Relaxed structures: Pm-3m RbAu(110) on I4/m Ga2Te5(121)

6 cells of RbAu(110) on 2 of Ga2Te5(121), with [1-10] along [11-3]; the film is strained by +2.7% and −2.8% in the plane and +0.5% along its normal. The learned potential PET-MAD placed the film on the substrate, for up to three pairs of terminations. DFT then relaxed up to 6 Å on each side of the interface, with the rest of the substrate held and the rest of the film rigid, and the same atoms of each slab alone.

The interface (48 Au, 28 Ga, 48 Rb and 70 Te atoms), relaxed in r2SCAN+rVV10:
194
Lattice="-5.329 10.4716 0 -7.9221 -10.4716 0 0 0 56" pbc="T T F"
Te -10.436 -4.457 6.524
Te -3.811 -4.457 6.524
Te -10.438 0.033 6.953
Te -3.813 0.033 6.953
Te -6.548 -7.051 7.088
Te -5.251 3.421 7.088
Ga -8.055 -5.007 7.233
Ga -6.758 5.465 7.233
Te -7.57 1.814 7.276
Te -0.945 1.814 7.276
Te -6.985 -2.65 7.613
Te -5.689 7.822 7.613
Ga -9.644 -2.304 7.768
Ga -3.019 -2.304 7.768
Ga -11.157 0.232 9.424
Ga -4.531 0.232 9.424
Te -7.208 0.561 9.744
Te -0.582 0.561 9.744
Te -8.649 -5.486 10.181
Te -7.353 4.985 10.181
Te -6.143 -3.668 10.341
Te -4.846 6.803 10.341
Te -10.28 -2.064 10.384
Te -3.654 -2.064 10.384
Te -10.415 2.398 10.769
Te -3.79 2.398 10.769
Ga -7.682 -7.737 11.089
Ga -6.386 2.735 11.089
Ga -9.459 -5.269 12.678
Ga -8.162 5.203 12.678
Te -5.444 -4.958 12.98
Te -4.148 5.513 12.98
Te -12.196 -0.514 13.344
Te -5.571 -0.514 13.344
Te -9.698 1.201 13.473
Te -3.073 1.201 13.473
Te -8.497 -7.556 13.601
Te -7.2 2.916 13.601
Te -8.624 -3.112 13.965
Te -7.327 7.36 13.965
Ga -11.235 -2.801 14.267
Ga -4.609 -2.801 14.267
Ga -13.011 -0.333 15.856
Ga -6.386 -0.333 15.856
Te -8.997 -0.023 16.157
Te -2.371 -0.023 16.157
Te -9.123 4.421 16.521
Te -2.498 4.421 16.521
Te -7.922 -4.335 16.65
Te -6.626 6.136 16.65
Te -5.424 -2.62 16.779
Te -4.128 7.852 16.779
Te -6.847 -8.648 17.142
Te -5.551 1.824 17.142
Ga -8.162 2.135 17.444
Ga -1.536 2.135 17.444
Ga -4.609 -5.869 19.033
Ga -3.313 4.602 19.033
Te -7.221 -5.559 19.335
Te -5.924 4.913 19.335
Te -7.347 -1.115 19.698
Te -6.051 9.357 19.698
Te -11.475 0.6 19.827
Te -4.849 0.6 19.827
Te -8.977 2.316 19.956
Te -2.351 2.316 19.956
Te -10.4 -3.712 20.32
Te -3.774 -3.712 20.32
Ga -6.386 -3.401 20.622
Ga -5.089 7.07 20.622
Ga -1.594 -0.989 22.184
Ga -8.157 -0.779 22.203
Te -10.766 -0.597 22.514
Te -4.178 -0.591 22.557
Te -5.601 -6.661 22.837
Te -9.762 -4.926 22.949
Te -4.282 3.868 22.889
Te -8.41 5.488 22.922
Te -7.292 -3.116 23.121
Te -5.927 7.226 23.103
Te -7.287 1.264 23.495
Te -0.738 1.128 23.624
Ga -9.845 1.568 23.769
Ga -3.385 1.581 23.85
Ga -6.332 -6.481 25.387
Ga -4.913 4.311 25.454
Te -7.541 4.213 25.611
Te -8.888 -5.832 25.773
Ga -7.606 -3.498 25.937
Te -2.776 -1.994 25.877
Te -0.393 -0.448 25.914
Te -10.853 1.658 26.19
Te -3.82 2.022 26.403
Te -5.231 -4.372 26.494
Te -4.398 6.484 26.915
Te -6.253 0.247 27.02
Ga -7.053 6.388 27.117
Te -8.692 -1.465 27.179
Rb -9.001 3.21 28.768
Rb -2.725 -0.322 28.95
Rb -9.617 -4.349 29.157
Rb -12.189 0.641 29.279
Rb -4.942 3.888 29.328
Rb -5.962 -2.899 29.48
Au -7.798 6.658 29.461
Au -6.43 0.844 29.564
Au -5.102 7.829 29.605
Au -6.938 -6.329 29.839
Au -8.959 -0.502 29.817
Au -1.685 2.838 29.885
Au -3.267 -2.446 31.719
Au -7.093 2.236 31.753
Au -9.65 1.129 31.935
Au -6.083 9.347 31.855
Au -7.784 -4.521 32.068
Au -2.702 4.544 32.08
Rb -4.521 -5.753 32.22
Rb -10.684 -2.328 32.253
Rb -3.593 1.188 32.264
Rb -5.976 5.902 32.353
Rb -7.727 -8.081 32.486
Rb -6.909 -1.101 32.467
Au -6.149 -6.847 35.136
Rb -9.246 -5.102 35.136
Rb -5.717 -3.357 35.136
Au -8.813 -1.611 35.136
Rb -2.188 -1.611 35.136
Rb -11.91 0.134 35.136
Au -5.285 0.134 35.136
Rb -8.381 1.879 35.136
Au -1.756 1.879 35.136
Rb -4.852 3.624 35.136
Au -7.949 5.37 35.136
Au -4.42 7.115 35.136
Rb -7.913 -7.72 38.013
Au -7.481 -4.229 38.013
Rb -10.578 -2.484 38.013
Au -3.952 -2.484 38.013
Rb -7.049 -0.739 38.013
Au -10.146 1.006 38.013
Rb -3.52 1.006 38.013
Au -6.617 2.752 38.013
Rb -9.713 4.497 38.013
Au -3.088 4.497 38.013
Rb -6.185 6.242 38.013
Au -5.753 9.733 38.013
Au -6.149 -6.847 40.891
Rb -9.246 -5.102 40.891
Rb -5.717 -3.357 40.891
Au -8.813 -1.611 40.891
Rb -2.188 -1.611 40.891
Rb -11.91 0.134 40.891
Au -5.285 0.134 40.891
Rb -8.381 1.879 40.891
Au -1.756 1.879 40.891
Rb -4.852 3.624 40.891
Au -7.949 5.37 40.891
Au -4.42 7.115 40.891
Rb -7.913 -7.72 43.768
Au -7.481 -4.229 43.768
Rb -10.578 -2.484 43.768
Au -3.952 -2.484 43.768
Rb -7.049 -0.739 43.768
Au -10.146 1.006 43.768
Rb -3.52 1.006 43.768
Au -6.617 2.752 43.768
Rb -9.713 4.497 43.768
Au -3.088 4.497 43.768
Rb -6.185 6.242 43.768
Au -5.753 9.733 43.768
Rb -9.246 -5.102 46.614
Rb -5.717 -3.357 46.614
Rb -2.188 -1.611 46.614
Rb -11.91 0.134 46.614
Rb -8.382 1.879 46.614
Rb -4.853 3.625 46.614
Au -6.154 -6.848 46.652
Au -8.819 -1.612 46.652
Au -5.29 0.133 46.652
Au -1.761 1.879 46.652
Au -7.954 5.369 46.652
Au -4.426 7.114 46.652
Au -7.487 -4.229 49.396
Au -3.958 -2.483 49.396
Au -10.152 1.007 49.396
Au -6.623 2.753 49.396
Au -3.094 4.498 49.396
Au -5.759 9.734 49.396
Rb -7.92 -7.722 49.522
Rb -10.584 -2.486 49.522
Rb -7.055 -0.741 49.522
Rb -3.526 1.005 49.522
Rb -9.72 4.495 49.522
Rb -6.191 6.24 49.522

The strained slab of Pm-3m RbAu(110) alone (48 Au and 48 Rb atoms), relaxed in r2SCAN+rVV10:
96
Lattice="-5.329 10.4716 0 -7.9221 -10.4716 0 0 0 33.6" pbc="T T F"
Rb -9.68 -4.263 6.63
Rb -2.622 -0.773 6.634
Rb -8.814 2.72 6.635
Rb -5.798 -3.217 7.027
Rb -11.989 0.271 7.022
Rb -4.934 3.761 7.023
Au -6.867 -6.516 7.214
Au -8.681 -0.825 7.224
Au -6.003 0.464 7.217
Au -1.625 2.666 7.224
Au -7.818 6.158 7.228
Au -5.137 7.445 7.216
Au -7.796 -4.642 9.511
Au -3.469 -2.503 9.534
Au -9.662 0.988 9.53
Au -6.929 2.339 9.513
Au -2.605 4.479 9.529
Au -6.064 9.319 9.511
Rb -10.639 -2.411 9.794
Rb -3.581 1.081 9.796
Rb -9.777 4.571 9.795
Rb -7.731 -8.128 9.984
Rb -6.867 -1.148 9.985
Rb -6.002 5.833 9.986
Au -6.111 -6.957 12.678
Rb -9.208 -5.212 12.678
Rb -5.679 -3.467 12.678
Au -8.776 -1.722 12.678
Rb -2.15 -1.722 12.678
Rb -11.873 0.024 12.678
Au -5.247 0.024 12.678
Rb -8.344 1.769 12.678
Au -1.718 1.769 12.678
Rb -4.815 3.514 12.678
Au -7.911 5.259 12.678
Au -4.383 7.005 12.678
Rb -7.876 -7.83 15.555
Au -7.444 -4.34 15.555
Rb -10.54 -2.594 15.555
Au -3.915 -2.594 15.555
Rb -7.011 -0.849 15.555
Au -10.108 0.896 15.555
Rb -3.483 0.896 15.555
Au -6.579 2.642 15.555
Rb -9.676 4.387 15.555
Au -3.05 4.387 15.555
Rb -6.147 6.132 15.555
Au -5.715 9.623 15.555
Au -6.111 -6.957 18.432
Rb -9.208 -5.212 18.432
Rb -5.679 -3.467 18.432
Au -8.776 -1.722 18.432
Rb -2.15 -1.722 18.432
Rb -11.873 0.024 18.432
Au -5.247 0.024 18.432
Rb -8.344 1.769 18.432
Au -1.718 1.769 18.432
Rb -4.815 3.514 18.432
Au -7.911 5.259 18.432
Au -4.383 7.005 18.432
Rb -7.876 -7.83 21.309
Au -7.444 -4.34 21.309
Rb -10.54 -2.594 21.309
Au -3.915 -2.594 21.309
Rb -7.011 -0.849 21.309
Au -10.108 0.896 21.309
Rb -3.483 0.896 21.309
Au -6.579 2.642 21.309
Rb -9.676 4.387 21.309
Au -3.05 4.387 21.309
Rb -6.147 6.132 21.309
Au -5.715 9.623 21.309
Au -6.117 -6.958 24.194
Rb -9.208 -5.212 24.155
Rb -5.679 -3.467 24.155
Au -8.781 -1.722 24.194
Rb -2.151 -1.721 24.155
Rb -11.873 0.024 24.155
Au -5.252 0.023 24.194
Rb -8.344 1.769 24.155
Au -1.723 1.768 24.194
Rb -4.815 3.514 24.155
Au -7.917 5.259 24.194
Au -4.388 7.004 24.194
Au -7.45 -4.339 26.937
Au -3.921 -2.593 26.937
Au -10.114 0.897 26.937
Au -6.585 2.642 26.937
Au -3.057 4.388 26.937
Au -5.721 9.623 26.937
Rb -7.882 -7.832 27.063
Rb -10.546 -2.596 27.063
Rb -7.018 -0.851 27.063
Rb -3.489 0.894 27.063
Rb -9.682 4.385 27.063
Rb -6.153 6.13 27.063
